Relaxed surfaces of La2GeMgO6 (R-3)

Miller indices refer to the conventional cell with roughly a = 5.5 Å, c = 13.3 Å. A slab's termination, or an adsorbate's site, needn't be the most stable one. Unless it was free, the lattice is the bulk crystal's, which may come from another functional.

A (01-15) slab (5 Ge, 10 La, 5 Mg and 30 O atoms), relaxed in r2SCAN with the first 17 atoms held:
50
Lattice="5.5208 0 0 2.7604 9.1243 0 0 0 27.1472" pbc="T T F"
Mg 2.76 8.969 11.751
O 4.239 1.37 12.208
La 2.76 5.648 12.34
O 5.841 5.691 12.271
O 1.601 0.886 12.478
Ge 2.76 2.319 12.915
O 3.919 3.752 13.353
La 5.521 8.115 13.49
O 1.281 3.268 13.623
O 7.961 8.072 13.559
Mg 5.521 4.794 14.08
O 4.239 6.319 14.537
O 3.08 1.515 14.6
La 5.521 1.473 14.669
O 7.122 5.835 14.807
Ge 2.76 7.268 15.244
O 3.919 8.701 15.682
O 5.129 0.196 7.508
Ge 5.534 1.57 8.457
O 1.431 2.561 8.584
La 2.813 7.423 8.953
O 5.145 7.536 8.978
O 4.168 2.486 9.11
Mg 2.717 3.902 9.409
O 7.01 5.509 9.832
O 0.351 0.588 9.971
La 2.761 0.666 10.092
O 4.228 5.133 10.159
Ge 5.516 6.485 10.487
O 6.756 7.878 11.004
O 2.414 3.126 11.235
La 5.485 3.304 11.191
O 4.09 7.469 11.359
La 2.768 3.93 15.804
O 5.169 4.008 15.974
O 6.809 8.213 16.002
Mg 2.696 0.607 16.386
O 1.36 2.146 16.767
O 3.192 6.419 16.916
O 4.189 1.791 17.085
La 5.614 6.409 17.101
Ge 5.42 3.122 17.665
O 6.747 4.378 18.061
La 8.19 8.889 18.103
O 5.091 9.117 18.321
O 3.975 4.098 18.408
Mg 2.656 5.539 18.621
La 2.549 2.131 19.012
O 7.171 7.114 18.995
O 5.735 2.035 19.188
